Relaxed surfaces of GeCd2Se4 (I-4)

Miller indices refer to the conventional cell with roughly a = 5.8 Å, c = 11.6 Å. A slab's termination, or an adsorbate's site, needn't be the most stable one. Unless it was free, the lattice is the bulk crystal's, which may come from another functional.

A (001) slab with H added as an adsorbate (8 Cd, 4 Ge, 1 H and 16 Se atoms), relaxed in r2SCAN with the first 15 atoms held:
29
Lattice="8.1317 0 0 0 8.1317 0 0 0 25.8723" pbc="T T F"
Se 4.084 1.767 7.229
Se 8.113 2.299 7.229
Cd 6.099 6.099 7.214
Se 0.394 5.952 7.422
Se 3.672 6.245 7.422
Ge 3.984 0.119 8.821
Cd 0.056 0.246 8.833
Cd 4.01 3.82 8.833
Ge 0.081 3.947 8.821
Se 6.303 4.281 10.239
Se 5.895 7.917 10.239
Se 2.217 0.267 10.395
Se 1.849 3.799 10.395
Cd 6.099 2.033 11.686
Cd 2.033 6.099 11.686
Se 7.827 6.22 12.951
Se 0.257 1.732 13.066
Se 4.286 5.901 13.056
Se 3.912 2.281 13.217
Cd 0.009 4.04 14.392
Ge 8.009 7.99 14.517
Cd 4.232 8.111 14.485
Ge 4.112 4.166 14.775
Se 1.85 7.659 15.925
Se 6.332 0.029 16.104
Se 6.266 3.946 16.265
Se 1.926 4.34 16.259
Cd 1.709 1.924 16.414
H 6.296 5.428 16.367

A (001) slab with H added as an adsorbate (8 Cd, 4 Ge, 1 H and 16 Se atoms, net moment 1 μB), relaxed in r2SCAN with the first 15 atoms held:
29
Lattice="8.1317 0 0 0 8.1317 0 0 0 25.8723" pbc="T T F"
Se 4.084 1.767 7.229
Se 8.113 2.299 7.229
Cd 6.099 6.099 7.214
Se 0.394 5.952 7.422
Se 3.672 6.245 7.422
Ge 3.984 0.119 8.821
Cd 0.056 0.246 8.833
Cd 4.01 3.82 8.833
Ge 0.081 3.947 8.821
Se 6.303 4.281 10.239
Se 5.895 7.917 10.239
Se 2.217 0.267 10.395
Se 1.849 3.799 10.395
Cd 6.099 2.033 11.686
Cd 2.033 6.099 11.686
Se 0.271 1.913 12.976
Se 3.792 2.149 12.976
Se 4.297 5.832 13.136
Se 7.871 6.361 13.094
Ge 8.13 0.127 14.51
Ge 4.039 3.913 14.541
Cd 8.121 4.111 14.528
Cd 4.079 8.11 14.538
Se 6.294 0.526 15.984
Se 5.913 3.552 15.984
Se 2.217 4.201 16.03
Se 1.824 7.966 16.005
Cd 1.437 2.023 17.426
H 0.773 2.313 18.949

A (001) slab (8 Cd, 4 Ge and 16 Se atoms), relaxed in r2SCAN with the first 15 atoms held:
28
Lattice="8.1317 0 0 0 8.1317 0 0 0 25.8723" pbc="T T F"
Se 4.084 1.767 7.229
Se 8.113 2.299 7.229
Cd 6.099 6.099 7.214
Se 0.394 5.952 7.422
Se 3.672 6.245 7.422
Ge 3.984 0.119 8.821
Cd 0.056 0.246 8.833
Cd 4.01 3.82 8.833
Ge 0.081 3.947 8.821
Se 6.303 4.281 10.239
Se 5.895 7.917 10.239
Se 2.217 0.267 10.395
Se 1.849 3.799 10.395
Cd 6.099 2.033 11.686
Cd 2.033 6.099 11.686
Se 4.329 5.916 12.983
Se 7.865 6.284 12.981
Se 0.215 1.832 13.138
Se 3.853 2.235 13.136
Cd 7.88 4.123 14.544
Cd 4.313 8.077 14.544
Ge 4.184 4.147 14.555
Ge 8.011 8.051 14.555
Se 2.178 4.463 15.952
Se 1.881 7.739 15.957
Se 6.364 0.021 16.149
Cd 2.025 2.036 16.14
Se 5.831 4.048 16.151

A (001) slab (8 Cd, 4 Ge and 16 Se atoms), relaxed in HSE06+D4 with the first 15 atoms held:
28
Lattice="8.1317 0 0 0 8.1317 0 0 0 25.8723" pbc="T T F"
Se 4.084 1.767 7.229
Se 8.113 2.299 7.229
Cd 6.099 6.099 7.214
Se 0.394 5.952 7.422
Se 3.672 6.245 7.422
Ge 3.984 0.119 8.821
Cd 0.056 0.246 8.833
Cd 4.01 3.82 8.833
Ge 0.081 3.947 8.821
Se 6.303 4.281 10.239
Se 5.895 7.917 10.239
Se 2.217 0.267 10.395
Se 1.849 3.799 10.395
Cd 6.099 2.033 11.686
Cd 2.033 6.099 11.686
Se 4.363 5.906 12.859
Se 7.834 6.292 12.859
Se 0.244 1.829 13.029
Se 3.822 2.237 13.029
Ge 4.185 4.146 14.424
Cd 7.886 4.133 14.398
Cd 4.312 8.065 14.398
Ge 8.013 8.052 14.424
Se 2.185 4.465 15.796
Se 1.881 7.732 15.796
Se 6.353 0.039 16
Cd 2.033 2.033 15.988
Se 5.844 4.026 16
